Relaxed point defects in Bi12GeO20 (I23)

Each is one defect in a periodic cell, named by the atoms that it adds and removes. Nearby atoms may have rearranged, and its site needn't be the most stable one. Unless it was free, the lattice is the bulk crystal's, which may come from another functional.

One interstitial Ni atom (Bi24Ge2NiO40, charge +2, atomic moments summing to 1.9 μB), loosely relaxed in r2SCAN:
67
Lattice="0 0 -10.191 0 10.191 0 10.191 0 0" pbc="T T T"
O 3.773 2.537 -10.096
Bi 8.417 3.253 -10.081
O 6.469 7.666 -10.089
Bi 1.832 6.906 -10.028
O 1.052 1.043 -9.187
O 9.17 9.182 -9.133
O 7.667 4.953 -8.861
O 2.615 5.201 -8.846
Bi 6.957 0.221 -8.444
Bi 4.915 3.294 -8.366
Bi 5.266 6.855 -8.394
Bi 3.332 9.982 -8.392
O 8.293 1.967 -8.242
O 2.062 8.144 -8.18
O 5.21 1.345 -7.657
O 0.152 3.799 -7.684
O 10.078 6.443 -7.627
O 5.018 8.788 -7.607
Bi 0.006 1.808 -7.106
O 3.074 3.083 -7.111
O 7.104 6.99 -7.071
Bi 0.235 8.391 -6.983
Bi 1.894 4.965 -6.892
Bi 8.396 5.182 -6.929
O 2.525 0.103 -6.467
O 7.44 10.014 -6.448
O 6.197 4.038 -6.092
O 4.126 6.119 -6.145
Bi 3.257 1.83 -5.276
Bi 6.658 8.205 -5.336
O 8.792 1.968 -5.244
O 1.31 7.62 -5.196
Ni 8.801 0.001 -5.099
Ge 5.142 5.097 -5.096
O 1.315 2.576 -4.998
O 8.796 8.222 -4.956
Bi 6.655 1.989 -4.862
Bi 3.257 8.358 -4.92
O 6.198 6.157 -4.102
O 4.131 4.072 -4.045
O 7.434 0.17 -3.753
O 2.527 10.087 -3.729
Bi 8.397 5.01 -3.269
Bi 1.894 5.222 -3.299
Bi 0.236 1.799 -3.213
O 7.1 3.204 -3.128
O 3.081 7.102 -3.088
Bi 0.008 8.385 -3.093
O 5.012 1.405 -2.594
O 10.077 3.747 -2.568
O 0.152 6.395 -2.515
O 5.212 8.848 -2.532
O 2.059 2.049 -2.014
O 8.294 8.222 -1.954
Bi 3.332 0.211 -1.804
Bi 5.263 3.336 -1.805
Bi 4.921 6.898 -1.828
Bi 6.963 9.97 -1.753
O 2.612 4.99 -1.344
O 7.671 5.237 -1.336
O 9.174 1.004 -1.073
O 1.058 9.145 -1.011
Bi 1.829 3.284 -0.163
O 6.465 2.524 -0.109
Bi 8.423 6.943 -0.114
O 3.777 7.652 -0.097
Ge 0.005 10.189 -0.005

One interstitial Ni atom (Bi24Ge2NiO40, charge +4, atomic moments summing to 1.8 μB), loosely relaxed in r2SCAN:
67
Lattice="0 0 -10.191 0 10.191 0 10.191 0 0" pbc="T T T"
O 3.792 2.548 -10.103
Bi 8.426 3.27 -10.099
O 6.481 7.682 -10.12
Bi 1.845 6.897 -10.036
O 1.06 1.063 -9.175
O 9.21 9.195 -9.111
O 7.673 4.954 -8.872
O 2.629 5.197 -8.851
Bi 6.969 0.284 -8.482
Bi 5.269 6.846 -8.441
Bi 3.379 9.972 -8.384
Bi 4.904 3.289 -8.345
O 8.317 1.986 -8.233
O 2.065 8.139 -8.171
O 5.211 1.33 -7.658
O 0.163 3.785 -7.683
O 10.069 6.43 -7.621
O 5.053 8.768 -7.604
Bi 0.042 1.785 -7.148
O 3.051 3.065 -7.113
O 7.112 6.952 -7.079
Bi 0.234 8.388 -7.024
Bi 1.9 4.971 -6.897
Bi 8.404 5.143 -6.934
O 2.532 0.101 -6.474
O 7.434 9.976 -6.478
O 4.156 6.115 -6.163
O 6.216 3.999 -6.039
Bi 6.546 8.156 -5.416
Bi 3.215 1.817 -5.275
O 8.715 1.817 -5.265
O 1.253 7.652 -5.183
Ni 8.641 0 -5.106
Ge 5.149 5.099 -5.091
O 1.247 2.522 -5.027
Bi 3.218 8.362 -4.926
O 8.723 8.374 -4.944
Bi 6.537 2.031 -4.766
O 6.212 6.198 -4.134
O 4.161 4.086 -4.011
O 7.45 0.21 -3.717
O 2.517 10.092 -3.729
Bi 8.414 5.044 -3.258
Bi 1.906 5.217 -3.303
Bi 0.234 1.791 -3.17
O 7.122 3.232 -3.108
O 3.055 7.121 -3.087
Bi 0.051 8.406 -3.052
O 5.043 1.433 -2.614
O 10.077 3.754 -2.584
O 0.168 6.404 -2.518
O 5.213 8.859 -2.542
O 2.067 2.064 -2.032
O 8.331 8.205 -1.949
Bi 3.371 0.226 -1.819
Bi 5.275 3.345 -1.754
Bi 4.902 6.903 -1.847
Bi 6.977 9.898 -1.715
O 2.629 5.002 -1.345
O 7.69 5.225 -1.318
O 9.196 0.994 -1.078
O 1.084 9.163 -1.025
Bi 1.85 3.306 -0.167
O 6.483 2.498 -0.08
Bi 8.425 6.915 -0.09
O 3.788 7.655 -0.096
Ge 0.031 0.002 -0.002

One interstitial Ni atom (Bi24Ge2NiO40), loosely relaxed in r2SCAN:
67
Lattice="0 0 -10.191 0 10.191 0 10.191 0 0" pbc="T T T"
Bi 1.841 6.934 -10.099
O 6.495 7.677 -10.076
O 3.779 2.514 -10.009
Bi 8.425 3.257 -10.03
O 9.287 9.111 -9.222
O 1.159 0.981 -9.128
O 7.652 4.943 -8.858
O 2.578 5.225 -8.857
Bi 6.998 0.147 -8.454
Bi 5.247 6.867 -8.442
Bi 3.299 10.034 -8.395
Bi 4.996 3.265 -8.304
O 2.047 8.207 -8.263
O 8.206 1.98 -8.186
O 0.154 3.735 -7.691
O 10.086 6.443 -7.72
O 5.038 8.8 -7.655
O 5.327 1.322 -7.56
O 3.149 3.112 -7.075
O 7.028 6.909 -7.121
Bi 0.172 8.423 -7.066
Bi 1.867 4.945 -6.909
Bi 8.436 5.202 -6.922
Bi 9.989 1.846 -6.807
O 8.008 9.557 -6.771
O 2.571 0.106 -6.447
O 4.034 6.119 -6.159
O 6.088 4.055 -6.094
O 8.738 2.83 -5.269
Bi 6.764 8.068 -5.331
Bi 3.256 1.83 -5.232
O 1.315 7.618 -5.213
Ni 8.179 0.001 -5.079
Ge 5.029 5.098 -5.094
O 1.305 2.558 -4.983
Bi 3.263 8.346 -4.953
Bi 6.747 2.125 -4.868
O 8.732 7.327 -4.902
O 6.09 6.145 -4.101
O 4.023 4.084 -4.035
O 2.56 10.082 -3.754
O 7.958 0.669 -3.405
Bi 9.991 8.349 -3.394
Bi 8.422 4.997 -3.295
Bi 1.853 5.25 -3.272
Bi 0.14 1.772 -3.144
O 6.978 3.314 -3.099
O 3.147 7.072 -3.109
O 5.324 8.869 -2.636
O 5.007 1.391 -2.546
O 10.061 3.743 -2.473
O 0.133 6.458 -2.493
O 8.21 8.237 -2.01
O 2.024 1.981 -1.934
Bi 5.013 6.926 -1.889
Bi 3.27 0.155 -1.8
Bi 5.211 3.323 -1.763
Bi 6.98 10.05 -1.723
O 7.645 5.264 -1.357
O 2.558 4.955 -1.326
O 1.133 9.199 -1.113
O 9.259 1.068 -0.962
Bi 8.446 6.942 -0.191
O 3.795 7.66 -0.174
O 6.479 2.517 -0.139
Bi 1.82 3.225 -0.086
Ge 0.128 10.185 -0.013

One interstitial Ni atom (Bi24Ge2NiO40, charge -2), loosely relaxed in r2SCAN:
67
Lattice="0 0 -10.191 0 10.191 0 10.191 0 0" pbc="T T T"
O 6.462 7.646 -10.101
O 3.751 2.527 -10.041
Bi 8.426 3.231 -9.96
Bi 1.786 6.97 -10.008
O 1.065 1.008 -9.191
O 9.132 9.184 -9.169
O 7.615 4.943 -8.841
O 2.594 5.253 -8.832
Bi 6.962 0.175 -8.399
Bi 5.282 6.885 -8.365
Bi 3.262 10.044 -8.413
Bi 4.923 3.332 -8.339
O 8.252 1.937 -8.164
O 2.013 8.258 -8.236
O 0.08 3.83 -7.715
O 10.117 6.427 -7.672
O 5.256 1.395 -7.605
O 4.959 8.825 -7.644
O 3.108 3.128 -7.083
O 7.084 7.057 -7.097
Bi 1.76 4.991 -6.923
Bi 8.462 5.216 -6.922
Bi 0.139 8.479 -6.872
Bi 10.167 1.753 -6.809
O 2.533 0.147 -6.466
O 7.597 9.988 -6.429
O 6.074 4.057 -6.138
O 4.07 6.165 -6.123
Bi 3.34 1.865 -5.288
O 1.398 7.596 -5.257
O 8.854 2.795 -5.238
Bi 6.891 8.185 -5.235
Ge 5.061 5.095 -5.097
Ni 9.087 0.019 -5.046
Bi 6.888 2.01 -4.978
O 1.401 2.597 -4.96
O 8.852 7.396 -4.961
Bi 3.333 8.328 -4.906
O 4.078 4.022 -4.067
O 6.086 6.132 -4.07
O 7.542 0.195 -3.777
O 2.55 10.055 -3.725
Bi 10.168 8.436 -3.383
Bi 0.172 1.711 -3.318
Bi 8.452 4.972 -3.286
Bi 1.756 5.202 -3.26
O 7.07 3.14 -3.117
O 3.095 7.067 -3.107
O 5.236 8.802 -2.574
O 4.978 1.354 -2.539
O 10.102 3.755 -2.526
O 0.071 6.354 -2.471
O 2.054 1.971 -1.972
O 8.25 8.252 -2.039
Bi 3.271 0.16 -1.775
Bi 5.281 3.302 -1.833
Bi 4.918 6.864 -1.849
Bi 6.963 10.019 -1.791
O 2.588 4.942 -1.352
O 7.608 5.238 -1.362
O 9.132 1 -1.051
O 1.053 9.175 -1.037
Bi 1.796 3.22 -0.177
Bi 8.425 6.958 -0.247
O 6.468 2.532 -0.108
O 3.75 7.643 -0.136
Ge 10.188 10.187 -0.012

One interstitial Ni atom (Bi24Ge2NiO40, charge -1, atomic moments summing to 0.7 μB), loosely relaxed in r2SCAN:
67
Lattice="0 0 -10.191 0 10.191 0 10.191 0 0" pbc="T T T"
O 6.46 7.651 -10.101
O 3.751 2.524 -10.048
Bi 8.417 3.241 -9.99
Bi 1.793 6.954 -10.021
O 1.062 1.025 -9.183
O 9.156 9.179 -9.159
O 7.637 4.953 -8.846
O 2.589 5.244 -8.832
Bi 6.963 0.165 -8.394
Bi 5.274 6.889 -8.372
Bi 3.265 10.04 -8.407
Bi 4.933 3.315 -8.348
O 8.234 1.96 -8.177
O 2.002 8.241 -8.225
O 0.109 3.811 -7.682
O 10.113 6.435 -7.667
O 5.248 1.376 -7.611
O 4.972 8.828 -7.642
O 3.113 3.121 -7.085
O 7.082 7.055 -7.099
Bi 1.814 4.978 -6.902
Bi 8.432 5.227 -6.911
Bi 0.164 8.431 -6.906
Bi 10.105 1.801 -6.85
O 2.533 0.143 -6.463
O 7.642 9.99 -6.43
O 6.092 4.062 -6.131
O 4.07 6.156 -6.13
Bi 3.324 1.856 -5.282
O 8.822 2.781 -5.256
O 1.393 7.588 -5.254
Bi 6.884 8.191 -5.241
Ge 5.068 5.1 -5.097
Ni 9.071 0.015 -5.012
Bi 6.858 2.012 -4.973
O 1.385 2.602 -4.971
O 8.84 7.405 -4.96
Bi 3.326 8.336 -4.912
O 4.074 4.038 -4.065
O 6.1 6.138 -4.075
O 7.561 0.203 -3.771
O 2.541 10.057 -3.731
Bi 0.188 1.745 -3.287
Bi 8.43 4.965 -3.296
Bi 1.797 5.211 -3.271
Bi 10.131 8.395 -3.343
O 7.062 3.146 -3.12
O 3.099 7.072 -3.108
O 5.234 8.818 -2.57
O 4.983 1.352 -2.546
O 10.095 3.743 -2.534
O 0.087 6.363 -2.493
O 2.035 1.976 -1.977
O 8.239 8.237 -2.033
Bi 3.274 0.155 -1.786
Bi 5.27 3.299 -1.831
Bi 4.924 6.877 -1.842
Bi 6.96 10.021 -1.788
O 7.624 5.231 -1.363
O 2.585 4.953 -1.347
O 9.155 1.005 -1.056
O 1.059 9.163 -1.033
Bi 1.799 3.231 -0.163
Bi 8.419 6.95 -0.23
O 6.464 2.531 -0.114
O 3.749 7.653 -0.13
Ge 0.011 10.188 -0.009

One interstitial Ni atom (Bi24Ge2NiO40, charge +1, atomic moments summing to 1 μB), loosely relaxed in r2SCAN:
67
Lattice="0 0 -10.191 0 10.191 0 10.191 0 0" pbc="T T T"
O 3.771 2.545 -10.089
Bi 8.418 3.243 -10.068
O 6.465 7.647 -10.085
Bi 1.824 6.918 -10.019
O 1.05 1.035 -9.184
O 9.159 9.173 -9.143
O 7.663 4.949 -8.854
O 2.593 5.2 -8.844
Bi 6.938 0.199 -8.458
Bi 4.916 3.295 -8.36
Bi 5.266 6.852 -8.379
Bi 3.319 9.985 -8.396
O 8.279 1.955 -8.246
O 2.065 8.149 -8.185
O 5.199 1.344 -7.66
O 0.124 3.79 -7.654
O 10.081 6.438 -7.616
O 5.008 8.79 -7.612
Bi 10.167 1.772 -7.068
O 3.077 3.085 -7.111
O 7.101 7.004 -7.075
Bi 0.222 8.405 -6.952
Bi 1.865 4.955 -6.891
Bi 8.397 5.188 -6.923
O 2.532 0.105 -6.466
O 7.476 10.029 -6.489
O 6.186 4.03 -6.097
O 4.124 6.119 -6.147
Bi 3.272 1.838 -5.28
Bi 6.71 8.266 -5.346
O 8.827 1.987 -5.204
O 1.337 7.599 -5.207
Ge 5.145 5.097 -5.098
Ni 8.911 10.189 -5.077
O 1.336 2.589 -4.997
O 8.831 8.201 -4.986
Bi 6.705 1.932 -4.857
Bi 3.274 8.347 -4.915
O 4.128 4.072 -4.05
O 6.185 6.169 -4.103
O 7.46 0.163 -3.715
O 2.537 10.083 -3.73
Bi 8.4 5.006 -3.273
Bi 1.858 5.231 -3.295
Bi 0.223 1.777 -3.245
O 7.092 3.195 -3.129
O 3.079 7.099 -3.086
Bi 10.184 8.427 -3.13
O 5.008 1.4 -2.589
O 10.076 3.749 -2.578
O 0.12 6.399 -2.54
O 5.202 8.848 -2.53
O 2.074 2.049 -2.015
O 8.288 8.243 -1.953
Bi 3.323 0.211 -1.801
Bi 5.261 3.339 -1.824
Bi 4.921 6.898 -1.835
Bi 6.948 9.992 -1.737
O 2.591 4.989 -1.345
O 7.662 5.244 -1.345
O 9.159 1.011 -1.055
O 1.058 9.155 -1.007
Bi 1.822 3.27 -0.175
O 6.459 2.546 -0.117
Bi 8.425 6.954 -0.136
O 3.775 7.64 -0.101
Ge 10.188 10.189 -0.002

One interstitial Ni atom (Bi24Ge2NiO40, charge +3, atomic moments summing to 1 μB), loosely relaxed in r2SCAN:
67
Lattice="0 0 -10.191 0 10.191 0 10.191 0 0" pbc="T T T"
O 3.785 2.535 -10.091
Bi 8.426 3.262 -10.093
O 6.482 7.681 -10.107
Bi 1.847 6.899 -10.032
O 1.062 1.044 -9.184
O 9.181 9.19 -9.124
O 7.665 4.953 -8.866
O 2.626 5.196 -8.85
Bi 6.97 0.264 -8.473
Bi 4.909 3.296 -8.358
Bi 5.27 6.858 -8.423
Bi 3.353 9.981 -8.389
O 8.319 1.975 -8.247
O 2.074 8.14 -8.175
O 5.219 1.344 -7.655
O 0.162 3.792 -7.686
O 10.072 6.447 -7.626
O 5.045 8.787 -7.606
Bi 0.042 1.789 -7.14
O 3.064 3.075 -7.113
O 7.105 6.969 -7.072
Bi 0.247 8.402 -7.009
Bi 1.9 4.968 -6.896
Bi 8.406 5.164 -6.937
O 2.513 0.108 -6.475
O 7.431 10.008 -6.454
O 4.151 6.115 -6.158
O 6.218 4.012 -6.061
Bi 6.568 8.17 -5.379
Bi 3.22 1.834 -5.274
O 8.721 1.852 -5.256
O 1.269 7.619 -5.192
Ni 8.684 0 -5.103
Ge 5.151 5.096 -5.095
O 1.276 2.579 -5.003
O 8.723 8.339 -4.947
Bi 3.218 8.353 -4.925
Bi 6.567 2.019 -4.815
O 6.217 6.182 -4.131
O 4.152 4.077 -4.033
O 7.443 0.183 -3.739
O 2.517 10.083 -3.726
Bi 8.41 5.027 -3.259
Bi 1.901 5.22 -3.296
Bi 0.247 1.789 -3.188
O 7.104 3.225 -3.126
O 3.074 7.11 -3.091
Bi 0.04 8.403 -3.057
O 5.042 1.406 -2.597
O 10.075 3.744 -2.57
O 0.165 6.403 -2.509
O 5.225 8.848 -2.539
O 2.071 2.052 -2.019
O 8.319 8.211 -1.947
Bi 3.354 0.212 -1.81
Bi 5.269 3.333 -1.776
Bi 4.916 6.896 -1.837
Bi 6.977 9.924 -1.721
O 2.626 4.997 -1.341
O 7.673 5.235 -1.329
O 9.182 0.997 -1.076
O 1.065 9.146 -1.015
Bi 1.844 3.292 -0.162
O 6.478 2.507 -0.09
Bi 8.432 6.929 -0.1
O 3.787 7.658 -0.104
Ge 0.015 10.19 -0.004

One interstitial Zn atom (Bi24Ge2O40Zn, charge +2), loosely relaxed in r2SCAN:
67
Lattice="0 0 -10.191 0 10.191 0 10.191 0 0" pbc="T T T"
O 3.775 2.545 -10.089
Bi 8.415 3.247 -10.081
O 6.46 7.657 -10.099
Bi 1.836 6.898 -10.028
O 1.046 1.043 -9.192
O 9.166 9.171 -9.134
O 7.662 4.95 -8.86
O 2.633 5.206 -8.842
Bi 6.928 0.217 -8.449
Bi 4.917 3.303 -8.363
Bi 5.254 6.858 -8.405
Bi 3.328 9.996 -8.396
O 8.299 1.959 -8.245
O 2.073 8.142 -8.193
O 5.191 1.349 -7.665
O 0.159 3.805 -7.7
O 10.088 6.44 -7.652
O 5.013 8.794 -7.627
Bi 0.02 1.811 -7.136
O 3.072 3.087 -7.107
O 7.109 6.995 -7.087
Bi 0.253 8.386 -7.001
Bi 1.898 4.971 -6.891
Bi 8.4 5.19 -6.934
O 2.521 0.107 -6.471
O 7.372 10.024 -6.464
O 6.205 4.043 -6.1
O 4.132 6.123 -6.142
Bi 6.658 8.198 -5.351
Bi 3.261 1.834 -5.277
O 8.814 1.954 -5.234
O 1.328 7.598 -5.222
Ge 5.15 5.096 -5.098
Zn 8.785 10.189 -5.095
O 1.332 2.594 -4.975
O 8.816 8.233 -4.964
Bi 3.256 8.355 -4.919
Bi 6.654 1.991 -4.845
O 4.135 4.07 -4.052
O 6.209 6.148 -4.102
O 7.38 0.171 -3.724
O 2.523 10.083 -3.726
Bi 8.402 5.004 -3.264
Bi 1.9 5.218 -3.303
Bi 0.255 1.803 -3.195
O 7.106 3.203 -3.116
O 3.079 7.1 -3.092
Bi 0.023 8.383 -3.06
O 5.011 1.401 -2.576
O 10.088 3.749 -2.543
O 0.162 6.39 -2.496
O 5.196 8.843 -2.528
O 2.075 2.055 -2.005
O 8.302 8.229 -1.95
Bi 3.333 0.201 -1.804
Bi 5.255 3.334 -1.795
Bi 4.922 6.889 -1.831
Bi 6.937 9.972 -1.738
O 2.631 4.986 -1.349
O 7.666 5.241 -1.337
O 9.167 1.013 -1.065
O 1.049 9.144 -1.006
Bi 1.834 3.293 -0.166
O 6.457 2.533 -0.099
Bi 8.418 6.943 -0.113
O 3.777 7.645 -0.107
Ge 10.18 10.188 -0.002

One interstitial Cu atom (Bi24CuGe2O40, charge +1), loosely relaxed in r2SCAN:
67
Lattice="0 0 -10.191 0 10.191 0 10.191 0 0" pbc="T T T"
O 3.769 2.547 -10.087
Bi 8.416 3.241 -10.063
O 6.457 7.645 -10.097
Bi 1.824 6.911 -10.017
O 1.041 1.035 -9.194
O 9.146 9.17 -9.142
O 7.665 4.959 -8.857
O 2.608 5.206 -8.839
Bi 6.923 0.211 -8.442
Bi 4.911 3.315 -8.364
Bi 5.271 6.867 -8.373
Bi 3.314 9.993 -8.398
O 8.283 1.96 -8.231
O 2.077 8.148 -8.191
O 5.186 1.363 -7.666
O 0.134 3.8 -7.664
O 10.094 6.442 -7.635
O 5.003 8.806 -7.624
Bi 0 1.783 -7.082
O 3.073 3.095 -7.107
O 7.119 7.036 -7.085
Bi 0.237 8.411 -6.97
Bi 1.867 4.971 -6.89
Bi 8.395 5.213 -6.928
O 2.531 0.11 -6.468
O 7.385 10.071 -6.452
O 6.185 4.054 -6.123
O 4.121 6.13 -6.135
Bi 3.281 1.84 -5.284
Bi 6.727 8.277 -5.317
O 8.854 1.984 -5.201
O 1.342 7.606 -5.215
Ge 5.145 5.096 -5.099
Cu 8.972 10.188 -5.091
O 1.345 2.584 -4.983
O 8.856 8.2 -4.996
Bi 6.724 1.914 -4.885
Bi 3.278 8.349 -4.911
O 4.124 4.061 -4.061
O 6.188 6.139 -4.08
O 7.374 0.119 -3.748
O 2.533 10.081 -3.725
Bi 8.392 4.981 -3.275
Bi 1.864 5.219 -3.297
Bi 0.243 1.777 -3.226
O 7.111 3.162 -3.121
O 3.073 7.095 -3.088
Bi 0.005 8.406 -3.112
O 5 1.386 -2.573
O 10.088 3.745 -2.564
O 0.131 6.391 -2.526
O 5.184 8.832 -2.519
O 2.08 2.053 -2.007
O 8.285 8.234 -1.967
Bi 3.316 0.202 -1.796
Bi 5.269 3.326 -1.827
Bi 4.913 6.879 -1.827
Bi 6.928 9.982 -1.754
O 2.605 4.985 -1.348
O 7.663 5.233 -1.345
O 9.148 1.015 -1.058
O 1.04 9.15 -1.006
Bi 1.824 3.278 -0.171
O 6.456 2.544 -0.106
Bi 8.419 6.953 -0.138
O 3.77 7.638 -0.102
Ge 10.169 10.188 -0.004

One interstitial Cu atom (Bi24CuGe2O40, charge +3), loosely relaxed in r2SCAN:
67
Lattice="0 0 -10.191 0 10.191 0 10.191 0 0" pbc="T T T"
O 3.786 2.534 -10.098
Bi 8.42 3.263 -10.101
O 6.477 7.672 -10.106
Bi 1.85 6.886 -10.029
O 1.058 1.039 -9.179
O 9.176 9.177 -9.137
O 7.659 4.951 -8.87
O 2.625 5.179 -8.85
Bi 6.951 0.259 -8.496
Bi 4.909 3.292 -8.361
Bi 5.266 6.852 -8.423
Bi 3.353 9.974 -8.388
O 8.309 1.973 -8.258
O 2.076 8.127 -8.179
O 5.2 1.335 -7.668
O 0.152 3.782 -7.694
O 10.085 6.429 -7.625
O 5.046 8.782 -7.607
Bi 0.032 1.768 -7.167
O 3.069 3.069 -7.114
O 7.121 6.977 -7.076
Bi 0.25 8.393 -7.006
Bi 1.897 4.956 -6.893
Bi 8.408 5.157 -6.945
O 2.526 0.095 -6.471
O 7.426 10.031 -6.499
O 4.156 6.108 -6.168
O 6.224 4.008 -6.056
Bi 6.588 8.199 -5.405
Bi 3.216 1.829 -5.28
O 8.724 1.902 -5.235
O 1.277 7.608 -5.193
Cu 8.7 0.046 -5.097
Ge 5.16 5.102 -5.096
O 1.278 2.58 -5.009
O 8.743 8.38 -4.966
Bi 3.217 8.348 -4.918
Bi 6.568 2.012 -4.792
O 6.225 6.196 -4.14
O 4.152 4.094 -4.03
O 7.446 0.209 -3.678
O 2.525 10.079 -3.726
Bi 8.413 5.024 -3.253
Bi 1.902 5.225 -3.298
Bi 0.249 1.786 -3.196
O 7.102 3.227 -3.117
O 3.078 7.107 -3.086
Bi 0.042 8.417 -3.022
O 5.031 1.411 -2.595
O 10.081 3.743 -2.57
O 0.155 6.401 -2.496
O 5.213 8.854 -2.529
O 2.067 2.049 -2.017
O 8.31 8.213 -1.943
Bi 3.356 0.208 -1.811
Bi 5.257 3.337 -1.771
Bi 4.925 6.894 -1.838
Bi 6.964 9.929 -1.695
O 2.627 4.994 -1.342
O 7.668 5.233 -1.327
O 9.19 1.007 -1.069
O 1.059 9.136 -1.011
Bi 1.843 3.291 -0.168
O 6.472 2.509 -0.099
Bi 8.428 6.924 -0.098
O 3.797 7.639 -0.095
Ge 0.01 10.186 -0.002

One interstitial Cu atom (Bi24CuGe2O40, charge +2, atomic moments summing to 0.9 μB), loosely relaxed in r2SCAN:
67
Lattice="0 0 -10.191 0 10.191 0 10.191 0 0" pbc="T T T"
O 3.777 2.546 -10.096
Bi 8.417 3.251 -10.089
O 6.467 7.659 -10.092
Bi 1.836 6.902 -10.028
O 1.054 1.038 -9.188
O 9.167 9.177 -9.136
O 7.666 4.948 -8.859
O 2.613 5.196 -8.847
Bi 6.944 0.229 -8.471
Bi 4.912 3.294 -8.36
Bi 5.258 6.847 -8.401
Bi 3.336 9.979 -8.39
O 8.299 1.964 -8.253
O 2.075 8.132 -8.18
O 5.193 1.339 -7.669
O 0.148 3.79 -7.68
O 10.081 6.433 -7.622
O 5.021 8.781 -7.609
Bi 0.011 1.788 -7.125
O 3.066 3.077 -7.117
O 7.108 6.983 -7.081
Bi 0.245 8.39 -6.987
Bi 1.887 4.962 -6.892
Bi 8.396 5.169 -6.926
O 2.525 0.103 -6.468
O 7.421 10.019 -6.491
O 4.137 6.111 -6.157
O 6.203 4.019 -6.08
Bi 6.649 8.223 -5.377
Bi 3.252 1.835 -5.281
O 8.798 1.914 -5.227
O 1.315 7.606 -5.202
Ge 5.153 5.097 -5.098
Cu 8.811 10.187 -5.097
O 1.316 2.587 -4.996
O 8.799 8.272 -4.972
Bi 3.252 8.355 -4.917
Bi 6.648 1.965 -4.82
O 6.205 6.173 -4.116
O 4.134 4.086 -4.04
O 7.433 0.179 -3.696
O 2.527 10.087 -3.729
Bi 8.399 5.023 -3.269
Bi 1.89 5.227 -3.301
Bi 0.243 1.799 -3.21
O 7.102 3.216 -3.122
O 3.073 7.108 -3.084
Bi 0.013 8.405 -3.068
O 5.016 1.413 -2.594
O 10.078 3.753 -2.571
O 0.15 6.403 -2.512
O 5.199 8.856 -2.525
O 2.074 2.062 -2.018
O 8.301 8.225 -1.942
Bi 3.339 0.216 -1.809
Bi 5.258 3.345 -1.799
Bi 4.92 6.9 -1.836
Bi 6.953 9.961 -1.719
O 2.613 4.993 -1.345
O 7.668 5.244 -1.337
O 9.17 1.009 -1.063
O 1.054 9.145 -1.01
Bi 1.831 3.287 -0.168
O 6.463 2.53 -0.108
Bi 8.422 6.941 -0.105
O 3.781 7.644 -0.1
Ge -0.001 10.188 -0.003

One interstitial Al atom (AlBi24Ge2O40, charge +3), loosely relaxed in r2SCAN:
67
Lattice="0 0 -10.191 0 10.191 0 10.191 0 0" pbc="T T T"
O 3.797 2.551 -10.098
Bi 8.434 3.241 -10.103
O 6.477 7.682 -10.121
Bi 1.846 6.898 -10.039
O 1.085 1.042 -9.2
O 9.18 9.186 -9.133
O 7.689 4.934 -8.876
O 2.642 5.207 -8.847
Bi 6.951 0.282 -8.478
Bi 5.251 6.828 -8.482
Bi 3.349 9.955 -8.393
Bi 4.907 3.289 -8.334
O 8.327 1.973 -8.239
O 2.079 8.122 -8.186
O 0.171 3.793 -7.684
O 5.194 1.333 -7.647
O 10.099 6.423 -7.609
O 5.032 8.729 -7.598
Bi 0.066 1.782 -7.139
O 3.053 3.073 -7.12
O 7.141 6.939 -7.139
Bi 8.433 5.122 -6.951
Bi 0.251 8.391 -7.007
Bi 1.893 4.983 -6.901
O 2.514 0.09 -6.478
O 7.357 9.974 -6.49
O 4.183 6.143 -6.154
O 6.217 4.014 -6.068
Bi 6.512 8.083 -5.486
O 8.789 1.724 -5.253
Bi 3.226 1.822 -5.291
O 1.295 7.614 -5.199
Ge 5.154 5.094 -5.098
Al 8.402 10.189 -5.096
O 1.297 2.579 -5
O 8.782 8.46 -4.951
Bi 3.226 8.368 -4.912
Bi 6.515 2.099 -4.705
O 6.225 6.168 -4.131
O 4.182 4.05 -4.04
O 7.383 0.226 -3.686
O 2.519 10.103 -3.725
Bi 1.896 5.208 -3.296
Bi 0.251 1.802 -3.19
Bi 8.436 5.072 -3.241
O 7.14 3.26 -3.064
O 3.066 7.113 -3.087
Bi 0.065 8.413 -3.053
O 5.031 1.469 -2.608
O 10.102 3.769 -2.583
O 0.18 6.405 -2.509
O 5.203 8.861 -2.549
O 2.081 2.076 -2.016
O 8.33 8.209 -1.952
Bi 4.912 6.906 -1.863
Bi 3.355 0.243 -1.812
Bi 5.255 3.367 -1.714
Bi 6.965 9.901 -1.705
O 2.641 4.99 -1.346
O 7.695 5.253 -1.315
O 9.176 0.996 -1.063
O 1.086 9.149 -1.003
Bi 1.845 3.293 -0.16
O 6.473 2.506 -0.074
Bi 8.436 6.942 -0.083
O 3.797 7.644 -0.103
Ge 0.017 10.188 -0.003
